Relaxed structures from a DFT study of these cases:
- bis(ethylcyclopentadienyl)ruthenium adsorbed on a full inhibitor layer of acetic acid (bound by AcOH + OH* → C2H3O2* + H2O; 5.4 per nm²), less one molecule per cell, on amorphous Al2O3 with 7.2 OH per nm²
- the reaction O-H* + Ru(EtCp)2 → O-Ru(EtCp)* + EtCpH (Ru(EtCp)2 = bis(ethylcyclopentadienyl)ruthenium) at a full inhibitor layer of acetic acid (bound by AcOH + OH* → C2H3O2* + H2O; 5.4 per nm²), less one molecule per cell, on amorphous Al2O3 with 7.2 OH per nm²
- the reaction O-H* + Ru(EtCp)2 → O-Ru(EtCp)* + EtCpH (Ru(EtCp)2 = bis(ethylcyclopentadienyl)ruthenium) at a full inhibitor layer of acetic acid (bound by AcOH + OH* → C2H3O2* + H2O; 5.4 per nm²) on amorphous Al2O3 with 7.2 OH per nm²
- the reaction [C2H3O2]* + Ru(EtCp)2 → EtCp* + [C2H3O2]Ru(EtCp)* (Ru(EtCp)2 = bis(ethylcyclopentadienyl)ruthenium) at a full inhibitor layer of acetic acid (bound by AcOH + OH* → C2H3O2* + H2O; 5.4 per nm²), less one molecule per cell, on amorphous Al2O3 with 7.2 OH per nm²
- the reaction [C2H3O2]* + Ru(EtCp)2 → EtCp* + [C2H3O2]Ru(EtCp)* (Ru(EtCp)2 = bis(ethylcyclopentadienyl)ruthenium) at a full inhibitor layer of acetic acid (bound by AcOH + OH* → C2H3O2* + H2O; 5.4 per nm²) on amorphous Al2O3 with 7.2 OH per nm²
- bis(ethylcyclopentadienyl)ruthenium adsorbed on a full inhibitor layer of acetic acid (bound by AcOH + OH* → C2H3O2* + H2O; 5.4 per nm²) on amorphous Al2O3 with 7.2 OH per nm²

They can include metastable forms and reference structures, such as a clean host or a free molecule. Learned potentials proposed many of the starting structures, and made any amorphous part.

A slab (Al36C26H44O67Ru), relaxed in r2SCAN+rVV10 with the first 52 atoms held:
174
Lattice="10.3634 0 0 -0.0736 10.699 0 0 0 32.5" pbc="T T F"
H 0.559 4.656 6
H 9.607 0.713 6.199
H 5.632 10.403 6.731
O 0.467 5.129 6.829
O 9.748 10.666 6.761
H 9.216 6.821 7.071
O 5.081 10.394 7.52
H 5.85 3.325 7.611
H 1.074 0.032 7.696
O 8.667 6.339 7.703
O 9.895 2.857 7.856
O 7.309 9.059 7.923
O 7.394 1.112 8.008
O 5.21 2.731 8.013
O 2.407 3.369 8.13
Al 9.449 4.684 8.081
Al 1.776 5.05 8.104
O 2.843 6.349 8.106
Al 8.641 10.293 8.097
O 1.708 0.529 8.281
Al 1.059 2.227 8.485
Al 5.694 1.061 8.626
O 7.882 4.029 8.639
O 9.609 8.793 8.656
Al 8.473 2.212 8.85
Al 5.698 9.097 8.78
Al 8.071 7.672 8.858
O 3.776 9.044 9.201
Al 3.864 3.176 9.336
O 0.419 4.942 9.326
O 9.387 0.712 9.424
Al 3.141 7.388 9.432
O 4.031 1.361 9.509
O 6.329 7.542 9.528
Al 2.936 10.63 9.5
O 5.972 10.427 9.972
Al 6.879 4.149 10.114
O 0.801 2.328 10.245
O 5.134 4.168 10.174
Al 10.305 8.272 10.16
O 1.593 7.613 10.329
O 9.011 7.104 10.36
O 7.605 2.534 10.503
O 2.728 4.054 10.619
Al 0.226 0.58 10.739
O 4.096 6.629 10.674
Al 0.954 4.024 10.781
O 1.936 10.629 10.955
O 7.274 5.504 11.122
Al 5.875 6.843 11.183
O 9.971 9.604 11.252
Al 4.009 4.947 11.604
Al 5.891 10.15 11.624
Al 8.891 5.905 11.669
O 10.037 4.525 11.906
Al 8.073 1.894 12.084
Al 2.003 7.329 12.114
O 6.402 8.5 12.121
O 9.737 1.283 12.236
O 6.903 0.644 12.524
O 2.441 5.673 12.548
O 5.284 5.942 12.627
O 4.458 10.623 12.571
Al 2.575 10.473 12.685
O 0.339 7.501 12.753
O 4.429 3.641 12.894
Al 10.075 9.146 12.931
O 2.898 8.61 13.035
O 7.709 3.246 13.157
O 2.355 1.482 13.327
O 8.589 5.929 13.413
O 0.889 10.258 13.542
Al 0.449 1.273 13.719
Al 6.062 3.553 13.709
Al 9.474 4.309 13.78
Al 6.943 8.614 13.85
Al 5.648 0.48 13.926
O 8.714 8.581 13.933
Al 3.556 2.531 14.062
O 0.153 2.922 14.231
Al 2.134 5.385 14.268
Al 5.1 6.172 14.336
Al 9.681 6.954 14.43
O 5.323 2.082 14.487
O 0.437 5.536 14.597
O 5.494 7.88 14.59
Al 3.676 8.357 14.663
O 3.422 6.507 14.83
O 6.802 10.173 14.756
O 6.114 4.865 14.944
O 2.727 3.845 14.954
O 4.145 10.251 15.057
O 9.557 0.913 15.268
O 0.455 8.073 15.427
O 8.701 4.007 15.507
H 2.086 3.539 15.657
Al 8.143 10.633 15.819
O 3.301 1.372 15.935
Al 9.771 2.636 15.904
O 8.43 6.679 15.872
Al 7.517 5.151 16.028
O 2.497 8.606 16.04
C 3.818 0.273 16.105
C 1.394 7.998 16.247
H 8.234 7.504 16.36
O 0.963 3.034 16.732
O 8.35 9.179 16.86
O 7.299 0.98 16.991
O 5.715 6.554 17.167
H 1.992 6.362 17.423
H 4.589 9.508 17.439
C 1.277 7.19 17.491
C 4.056 10.455 17.472
O 8.901 2.404 17.578
H 0.278 6.786 17.62
O 6.932 4.789 17.695
C 7.846 1.78 17.829
C 1.614 2.857 17.869
C 5.955 5.625 17.947
H 4.741 0.515 17.964
H 1.081 0.776 17.97
H 3.135 10.346 18.043
C 8.661 9.275 18.149
O 2.445 3.665 18.245
H 1.571 7.789 18.355
C 1.278 1.615 18.637
H 8.636 7.163 18.587
O 9.214 10.256 18.612
H 4.326 4.693 18.9
H 7.146 8.015 18.929
H 6.189 2.425 18.962
C 8.235 8.1 18.978
C 7.164 1.967 19.141
H 0.353 1.784 19.191
H 9.555 4.112 19.23
C 5.143 5.369 19.173
H 2.074 1.384 19.342
H 4.702 6.297 19.534
H 7.007 0.99 19.6
H 1.432 5.531 19.697
H 7.752 2.605 19.796
C 9.698 4.831 20.024
H 5.738 4.893 19.95
H 8.561 8.222 20.007
C 0.512 5.607 20.26
H 0.945 8.908 20.275
H 2.993 3.158 20.614
C 8.733 5.195 21.015
H 7.736 4.791 21.111
H 0.728 1.563 21.424
C 0.283 6.459 21.39
C 0.926 8.893 21.367
H 5.096 2.177 21.563
C 3.191 3.221 21.687
H 2.247 7.205 21.667
H 10.297 9.233 21.671
H 1.653 9.622 21.731
H 3.719 1.124 21.913
H 3.66 4.197 21.852
C 9.315 6.196 21.853
C 1.223 7.496 21.92
Ru 0.14 4.377 22.004
C 4.152 2.108 22.11
C 0.79 2.304 22.206
C 1.9 3.181 22.442
H 8.834 6.681 22.691
H 1.166 7.519 23.011
H 4.374 2.162 23.178
C 10.148 2.568 23.185
H 9.196 2.066 23.267
C 1.568 3.975 23.588
C 0.265 3.605 24.042
H 2.203 4.733 24.026
H 10.104 4.027 24.885

A slab (Al36C26H44O67Ru), relaxed in r2SCAN+rVV10 with the first 52 atoms held:
174
Lattice="10.3634 0 0 -0.0736 10.699 0 0 0 32.5" pbc="T T F"
H 0.559 4.656 6
H 9.607 0.713 6.199
H 5.632 10.403 6.731
O 0.467 5.129 6.829
O 9.748 10.666 6.761
H 9.216 6.821 7.071
O 5.081 10.394 7.52
H 5.85 3.325 7.611
H 1.074 0.032 7.696
O 8.667 6.339 7.703
O 9.895 2.857 7.856
O 7.309 9.059 7.923
O 7.394 1.112 8.008
O 5.21 2.731 8.013
O 2.407 3.369 8.13
Al 9.449 4.684 8.081
Al 1.776 5.05 8.104
O 2.843 6.349 8.106
Al 8.641 10.293 8.097
O 1.708 0.529 8.281
Al 1.059 2.227 8.485
Al 5.694 1.061 8.626
O 7.882 4.029 8.639
O 9.609 8.793 8.656
Al 8.473 2.212 8.85
Al 5.698 9.097 8.78
Al 8.071 7.672 8.858
O 3.776 9.044 9.201
Al 3.864 3.176 9.336
O 0.419 4.942 9.326
O 9.387 0.712 9.424
Al 3.141 7.388 9.432
O 4.031 1.361 9.509
O 6.329 7.542 9.528
Al 2.936 10.63 9.5
O 5.972 10.427 9.972
Al 6.879 4.149 10.114
O 0.801 2.328 10.245
O 5.134 4.168 10.174
Al 10.305 8.272 10.16
O 1.593 7.613 10.329
O 9.011 7.104 10.36
O 7.605 2.534 10.503
O 2.728 4.054 10.619
Al 0.226 0.58 10.739
O 4.096 6.629 10.674
Al 0.954 4.024 10.781
O 1.936 10.629 10.955
O 7.274 5.504 11.122
Al 5.875 6.843 11.183
O 9.971 9.604 11.252
Al 4.009 4.947 11.604
Al 5.893 10.149 11.623
Al 8.891 5.903 11.668
O 10.038 4.526 11.906
Al 8.073 1.898 12.086
Al 2.004 7.336 12.12
O 6.397 8.499 12.126
O 9.737 1.287 12.233
O 6.908 0.641 12.522
O 2.438 5.678 12.544
O 5.286 5.943 12.628
O 4.46 10.625 12.568
Al 2.576 10.476 12.685
O 0.342 7.512 12.767
O 4.429 3.642 12.894
Al 10.071 9.156 12.934
O 2.896 8.614 13.049
O 7.708 3.251 13.159
O 2.351 1.491 13.299
O 8.591 5.931 13.41
O 0.889 10.265 13.544
Al 0.454 1.281 13.71
Al 6.059 3.561 13.708
Al 9.482 4.313 13.781
Al 5.651 0.487 13.917
Al 6.934 8.615 13.856
O 8.708 8.59 13.932
Al 3.551 2.526 14.066
O 0.164 2.928 14.235
Al 2.131 5.385 14.263
Al 5.093 6.176 14.334
Al 9.679 6.962 14.428
O 5.332 2.086 14.484
O 0.434 5.541 14.596
O 5.489 7.881 14.606
Al 3.663 8.358 14.687
O 3.417 6.508 14.826
O 6.789 10.178 14.759
O 2.727 3.852 14.938
O 6.109 4.872 14.953
O 4.116 10.259 15.056
O 9.55 0.923 15.253
O 8.712 4.004 15.509
O 0.438 8.074 15.465
H 2.104 3.547 15.658
Al 8.144 10.64 15.804
O 3.278 1.419 15.855
Al 9.788 2.635 15.908
O 8.406 6.68 15.857
Al 7.521 5.141 16.022
C 3.775 0.316 16.069
O 2.488 8.567 16.084
H 8.196 7.503 16.341
C 1.4 7.917 16.253
O 0.986 3.025 16.74
O 8.327 9.162 16.824
O 7.327 0.959 17.021
H 0.435 6.33 17.304
O 5.652 6.571 17.293
C 1.308 6.973 17.404
H 2.216 6.367 17.456
H 4.447 9.581 17.485
C 3.97 10.556 17.458
O 8.92 2.408 17.578
O 6.968 4.833 17.699
C 7.87 1.783 17.838
H 4.7 0.604 17.911
C 1.644 3.02 17.885
C 5.975 5.633 18.022
C 8.864 9.25 18.026
H 3.045 10.541 18.032
O 2.57 3.794 18.069
H 1.25 7.533 18.342
O 9.537 10.21 18.365
H 0.845 1.106 18.486
H 8.701 7.148 18.453
C 1.215 2.029 18.928
C 8.54 8.108 18.945
H 6.164 2.292 18.979
H 3.516 8.119 19.048
H 4.565 4.486 19.076
C 7.195 1.98 19.152
H 7.476 8.16 19.192
C 5.265 5.298 19.295
H 0.386 2.46 19.496
H 1.229 9.502 19.541
H 2.041 1.84 19.612
H 7.173 1.024 19.681
H 7.712 2.731 19.741
H 4.682 6.143 19.656
H 9.139 8.176 19.851
H 2.21 4.901 20.015
C 3.213 8.538 19.997
H 5.968 4.953 20.053
H 10.164 6.089 20.161
C 2.003 9.258 20.257
H 9.839 10.551 20.769
C 1.778 5.353 20.898
C 0.503 5.989 20.975
C 3.955 8.471 21.215
H 4.915 7.996 21.351
Ru 2.058 7.444 21.476
C 1.991 9.639 21.639
C 9.92 10.345 21.837
H 9.575 9.323 22.008
H 1.368 0.856 22.198
C 2.37 5.411 22.196
C 3.2 9.145 22.224
C 0.314 6.442 22.318
C 0.988 10.508 22.331
H 9.324 0.327 22.366
H 3.341 5.019 22.46
H 9.803 6.945 22.706
C 1.471 6.088 23.084
H 3.492 9.282 23.254
H 1.041 10.313 23.406
H 3.659 7.094 24.455
C 1.645 6.311 24.554
H 3.584 5.376 24.845
H 1.149 7.247 24.826
C 3.098 6.339 25.009
H 1.114 5.517 25.095
H 3.169 6.566 26.074

A slab (Al36C26H44O67Ru), relaxed in r2SCAN+rVV10 with the first 52 atoms held:
174
Lattice="10.3634 0 0 -0.0736 10.699 0 0 0 32.5" pbc="T T F"
H 0.559 4.656 6
H 9.607 0.713 6.199
H 5.632 10.403 6.731
O 0.467 5.129 6.829
O 9.748 10.666 6.761
H 9.216 6.821 7.071
O 5.081 10.394 7.52
H 5.85 3.325 7.611
H 1.074 0.032 7.696
O 8.667 6.339 7.703
O 9.895 2.857 7.856
O 7.309 9.059 7.923
O 7.394 1.112 8.008
O 5.21 2.731 8.013
O 2.407 3.369 8.13
Al 9.449 4.684 8.081
Al 1.776 5.05 8.104
O 2.843 6.349 8.106
Al 8.641 10.293 8.097
O 1.708 0.529 8.281
Al 1.059 2.227 8.485
Al 5.694 1.061 8.626
O 7.882 4.029 8.639
O 9.609 8.793 8.656
Al 8.473 2.212 8.85
Al 5.698 9.097 8.78
Al 8.071 7.672 8.858
O 3.776 9.044 9.201
Al 3.864 3.176 9.336
O 0.419 4.942 9.326
O 9.387 0.712 9.424
Al 3.141 7.388 9.432
O 4.031 1.361 9.509
O 6.329 7.542 9.528
Al 2.936 10.63 9.5
O 5.972 10.427 9.972
Al 6.879 4.149 10.114
O 0.801 2.328 10.245
O 5.134 4.168 10.174
Al 10.305 8.272 10.16
O 1.593 7.613 10.329
O 9.011 7.104 10.36
O 7.605 2.534 10.503
O 2.728 4.054 10.619
Al 0.226 0.58 10.739
O 4.096 6.629 10.674
Al 0.954 4.024 10.781
O 1.936 10.629 10.955
O 7.274 5.504 11.122
Al 5.875 6.843 11.183
O 9.971 9.604 11.252
Al 4.009 4.947 11.604
Al 5.891 10.149 11.623
Al 8.891 5.903 11.668
O 10.038 4.525 11.907
Al 8.072 1.898 12.086
Al 2.004 7.336 12.119
O 6.397 8.499 12.124
O 9.737 1.288 12.234
O 6.906 0.643 12.521
O 2.438 5.678 12.544
O 5.287 5.942 12.628
O 4.459 10.624 12.571
Al 2.575 10.477 12.685
O 0.342 7.512 12.767
O 4.427 3.642 12.896
Al 10.071 9.156 12.934
O 2.895 8.614 13.05
O 7.708 3.25 13.159
O 2.351 1.491 13.301
O 8.591 5.931 13.411
O 0.888 10.265 13.545
Al 0.454 1.282 13.712
Al 6.058 3.56 13.708
Al 9.483 4.313 13.782
Al 5.649 0.487 13.918
Al 6.934 8.616 13.853
O 8.708 8.59 13.931
Al 3.551 2.526 14.07
O 0.166 2.928 14.239
Al 2.132 5.385 14.264
Al 5.094 6.176 14.333
Al 9.68 6.963 14.427
O 5.332 2.086 14.485
O 0.435 5.541 14.596
O 5.488 7.882 14.602
Al 3.664 8.357 14.687
O 3.418 6.507 14.826
O 6.789 10.178 14.755
O 2.727 3.852 14.944
O 6.11 4.873 14.951
O 4.119 10.256 15.064
O 9.55 0.924 15.257
O 8.713 4.007 15.509
O 0.438 8.076 15.462
H 2.109 3.548 15.667
Al 8.139 10.642 15.803
O 3.278 1.418 15.857
Al 9.786 2.637 15.912
O 8.413 6.683 15.857
Al 7.523 5.146 16.017
C 3.769 0.312 16.075
O 2.488 8.564 16.084
H 8.201 7.508 16.338
C 1.397 7.919 16.253
O 0.982 3.024 16.752
O 8.321 9.165 16.824
O 7.313 0.963 17.011
H 0.422 6.344 17.312
O 5.672 6.589 17.266
C 1.298 6.983 17.409
H 2.204 6.373 17.466
H 4.405 9.566 17.499
C 3.946 10.549 17.467
O 8.904 2.412 17.576
O 6.966 4.84 17.694
C 7.849 1.791 17.829
H 4.687 0.586 17.921
C 1.635 3.001 17.9
C 5.982 5.654 18.006
C 8.819 9.259 18.042
H 3.016 10.553 18.035
O 2.584 3.745 18.088
H 1.241 7.549 18.345
O 9.478 10.221 18.401
H 0.764 1.119 18.51
H 8.629 7.158 18.464
C 1.171 2.028 18.946
H 6.136 2.328 18.944
C 8.466 8.12 18.954
C 7.159 1.998 19.134
H 4.545 4.541 19.067
H 3.458 8.155 19.131
H 7.397 8.181 19.177
C 5.264 5.34 19.279
H 0.364 2.495 19.518
H 1.992 1.809 19.627
H 4.702 6.2 19.635
H 1.17 9.54 19.608
H 7.113 1.043 19.662
H 7.679 2.741 19.731
H 9.044 8.183 19.873
H 2.181 4.898 20.001
H 5.961 4.984 20.037
H 10.128 6.08 20.015
C 3.133 8.543 20.086
C 1.923 9.269 20.337
H 9.76 10.568 20.822
C 1.694 5.336 20.863
C 0.414 5.968 20.869
C 3.84 8.425 21.323
Ru 1.929 7.413 21.489
H 4.788 7.929 21.472
C 1.875 9.601 21.731
H 3.02 2.736 21.942
H 4.271 4.901 21.903
C 9.807 10.329 21.886
H 9.444 9.306 22.014
C 2.22 5.37 22.195
C 0.136 6.399 22.205
H 1.258 0.804 22.339
C 3.061 9.07 22.333
H 9.204 0.303 22.416
C 0.862 10.456 22.425
H 9.604 6.898 22.543
C 3.492 4.731 22.65
C 3.322 3.225 22.87
C 1.249 6.026 23.021
H 4.254 2.767 23.207
H 3.318 9.153 23.379
H 0.882 10.222 23.494
H 2.552 3.025 23.618
H 3.829 5.211 23.574
H 1.351 6.208 24.081

A slab (Al36C12H26O67), relaxed in r2SCAN+rVV10 with the first 52 atoms held:
141
Lattice="10.3634 0 0 -0.0736 10.699 0 0 0 27.5" pbc="T T F"
H 0.559 4.656 6
H 9.607 0.713 6.199
H 5.632 10.403 6.731
O 0.467 5.129 6.829
O 9.748 10.666 6.761
H 9.216 6.821 7.071
O 5.081 10.394 7.52
H 5.85 3.325 7.611
H 1.074 0.032 7.696
O 8.667 6.339 7.703
O 9.895 2.857 7.856
O 7.309 9.059 7.923
O 7.394 1.112 8.008
O 5.21 2.731 8.013
O 2.407 3.369 8.13
Al 9.449 4.684 8.081
Al 1.776 5.05 8.104
O 2.843 6.349 8.106
Al 8.641 10.293 8.097
O 1.708 0.529 8.281
Al 1.059 2.227 8.485
Al 5.694 1.061 8.626
O 7.882 4.029 8.639
O 9.609 8.793 8.656
Al 8.473 2.212 8.85
Al 5.698 9.097 8.78
Al 8.071 7.672 8.858
O 3.776 9.044 9.201
Al 3.864 3.176 9.336
O 0.419 4.942 9.326
O 9.387 0.712 9.424
Al 3.141 7.388 9.432
O 4.031 1.361 9.509
O 6.329 7.542 9.528
Al 2.936 10.63 9.5
O 5.972 10.427 9.972
Al 6.879 4.149 10.114
O 0.801 2.328 10.245
O 5.134 4.168 10.174
Al 10.305 8.272 10.16
O 1.593 7.613 10.329
O 9.011 7.104 10.36
O 7.605 2.534 10.503
O 2.728 4.054 10.619
Al 0.226 0.58 10.739
O 4.096 6.629 10.674
Al 0.954 4.024 10.781
O 1.936 10.629 10.955
O 7.274 5.504 11.122
Al 5.875 6.843 11.183
O 9.971 9.604 11.252
Al 4.009 4.947 11.604
Al 5.893 10.151 11.625
Al 8.891 5.905 11.669
O 10.038 4.526 11.906
Al 8.073 1.896 12.085
Al 2.003 7.331 12.117
O 6.404 8.5 12.12
O 9.738 1.285 12.235
O 6.905 0.643 12.523
O 2.44 5.675 12.548
O 5.284 5.943 12.628
O 4.46 10.62 12.576
Al 2.576 10.475 12.684
O 0.339 7.506 12.757
O 4.428 3.64 12.895
Al 10.074 9.151 12.932
O 2.895 8.613 13.041
O 7.711 3.249 13.155
O 2.355 1.484 13.316
O 8.59 5.931 13.412
O 0.888 10.261 13.545
Al 0.453 1.277 13.716
Al 6.062 3.557 13.704
Al 9.48 4.311 13.78
Al 6.941 8.614 13.848
Al 5.651 0.482 13.927
O 8.714 8.586 13.934
Al 3.556 2.526 14.072
O 0.16 2.925 14.234
Al 2.134 5.384 14.269
Al 5.098 6.175 14.336
Al 9.685 6.958 14.425
O 5.334 2.085 14.485
O 0.437 5.538 14.596
O 5.49 7.884 14.588
Al 3.67 8.354 14.671
O 3.42 6.508 14.829
O 6.802 10.172 14.754
O 2.727 3.848 14.948
O 6.115 4.869 14.943
O 4.141 10.259 15.074
O 9.556 0.919 15.264
O 0.456 8.066 15.441
O 8.707 4.01 15.503
H 2.099 3.544 15.663
Al 8.145 10.636 15.81
O 3.296 1.411 15.885
Al 9.779 2.64 15.908
O 8.43 6.684 15.866
Al 7.522 5.154 16.015
C 3.782 0.301 16.09
O 2.499 8.59 16.058
H 8.228 7.511 16.348
C 1.389 7.999 16.27
O 0.968 3.03 16.744
O 8.352 9.179 16.851
O 7.296 0.968 16.991
O 5.695 6.585 17.174
C 1.245 7.232 17.542
H 4.395 9.528 17.507
C 3.941 10.515 17.482
O 8.883 2.417 17.567
H 0.317 6.665 17.55
O 6.949 4.84 17.693
H 2.095 6.554 17.65
C 7.825 1.799 17.811
C 1.58 3.047 17.917
H 4.678 0.543 17.954
C 5.973 5.675 17.958
H 3 10.518 18.032
C 8.716 9.281 18.122
O 2.448 3.867 18.156
H 0.857 1.075 18.441
H 1.268 7.932 18.382
H 8.593 7.171 18.534
O 9.309 10.25 18.559
C 1.162 2.005 18.916
H 6.105 2.377 18.892
H 4.378 4.778 19.001
H 7.2 8.108 19.027
C 8.292 8.121 18.979
C 7.115 2.02 19.102
C 5.22 5.442 19.228
H 0.286 2.371 19.455
H 7.038 1.066 19.627
H 1.967 1.846 19.63
H 4.81 6.38 19.598
H 7.639 2.751 19.71
H 5.849 4.966 19.978
H 8.709 8.218 19.977

A slab (Al36C12H26O67), relaxed in r2SCAN+rVV10 with the first 52 atoms held:
141
Lattice="10.3634 0 0 -0.0736 10.699 0 0 0 27.5" pbc="T T F"
H 0.559 4.656 6
H 9.607 0.713 6.199
H 5.632 10.403 6.731
O 0.467 5.129 6.829
O 9.748 10.666 6.761
H 9.216 6.821 7.071
O 5.081 10.394 7.52
H 5.85 3.325 7.611
H 1.074 0.032 7.696
O 8.667 6.339 7.703
O 9.895 2.857 7.856
O 7.309 9.059 7.923
O 7.394 1.112 8.008
O 5.21 2.731 8.013
O 2.407 3.369 8.13
Al 9.449 4.684 8.081
Al 1.776 5.05 8.104
O 2.843 6.349 8.106
Al 8.641 10.293 8.097
O 1.708 0.529 8.281
Al 1.059 2.227 8.485
Al 5.694 1.061 8.626
O 7.882 4.029 8.639
O 9.609 8.793 8.656
Al 8.473 2.212 8.85
Al 5.698 9.097 8.78
Al 8.071 7.672 8.858
O 3.776 9.044 9.201
Al 3.864 3.176 9.336
O 0.419 4.942 9.326
O 9.387 0.712 9.424
Al 3.141 7.388 9.432
O 4.031 1.361 9.509
O 6.329 7.542 9.528
Al 2.936 10.63 9.5
O 5.972 10.427 9.972
Al 6.879 4.149 10.114
O 0.801 2.328 10.245
O 5.134 4.168 10.174
Al 10.305 8.272 10.16
O 1.593 7.613 10.329
O 9.011 7.104 10.36
O 7.605 2.534 10.503
O 2.728 4.054 10.619
Al 0.226 0.58 10.739
O 4.096 6.629 10.674
Al 0.954 4.024 10.781
O 1.936 10.629 10.955
O 7.274 5.504 11.122
Al 5.875 6.843 11.183
O 9.971 9.604 11.252
Al 4.009 4.947 11.604
Al 5.891 10.151 11.624
Al 8.891 5.905 11.669
O 10.038 4.526 11.906
Al 8.073 1.896 12.085
Al 2.003 7.331 12.116
O 6.403 8.5 12.12
O 9.737 1.285 12.235
O 6.905 0.643 12.524
O 2.441 5.676 12.549
O 5.285 5.942 12.627
O 4.459 10.62 12.576
Al 2.575 10.474 12.685
O 0.338 7.504 12.755
O 4.428 3.64 12.895
Al 10.074 9.149 12.931
O 2.895 8.611 13.042
O 7.709 3.248 13.156
O 2.355 1.483 13.319
O 8.59 5.931 13.413
O 0.888 10.26 13.543
Al 0.451 1.276 13.717
Al 6.061 3.555 13.706
Al 9.48 4.312 13.78
Al 6.941 8.615 13.849
Al 5.65 0.482 13.927
O 8.714 8.586 13.935
Al 3.555 2.528 14.07
O 0.159 2.925 14.233
Al 2.135 5.385 14.271
Al 5.098 6.175 14.334
Al 9.686 6.957 14.428
O 5.33 2.084 14.487
O 0.437 5.537 14.597
O 5.491 7.883 14.589
Al 3.67 8.355 14.673
O 3.423 6.507 14.832
O 6.8 10.174 14.757
O 2.727 3.847 14.949
O 6.114 4.869 14.945
O 4.139 10.254 15.073
O 9.557 0.919 15.262
O 0.458 8.067 15.437
O 8.706 4.009 15.504
H 2.094 3.542 15.663
Al 8.146 10.637 15.81
O 3.295 1.401 15.898
Al 9.78 2.641 15.907
O 8.436 6.682 15.87
Al 7.52 5.155 16.018
C 3.786 0.293 16.095
O 2.499 8.587 16.062
H 8.226 7.51 16.345
C 1.388 7.996 16.27
O 0.974 3.032 16.738
O 8.352 9.179 16.85
O 7.305 0.97 16.996
O 5.738 6.583 17.171
C 1.241 7.22 17.535
H 4.38 9.499 17.501
C 3.966 10.503 17.483
O 8.896 2.415 17.57
H 2.057 6.496 17.604
H 0.288 6.699 17.564
O 6.957 4.819 17.698
C 7.837 1.8 17.815
H 4.751 0.505 17.925
C 1.585 3.059 17.912
C 5.992 5.667 17.959
O 2.444 3.89 18.148
C 8.732 9.277 18.115
H 3.045 10.55 18.063
H 0.854 1.092 18.446
H 1.332 7.901 18.386
H 8.573 7.166 18.525
O 9.34 10.24 18.545
C 1.181 2.017 18.916
H 6.107 2.337 18.906
H 4.403 4.75 18.99
C 8.307 8.122 18.978
C 7.131 2.019 19.11
H 7.216 8.136 19.055
C 5.22 5.443 19.218
H 0.327 2.394 19.482
H 7.095 1.07 19.649
H 2.003 1.847 19.609
H 4.776 6.377 19.557
H 7.638 2.775 19.701
H 5.846 5.003 19.992
H 8.751 8.207 19.966
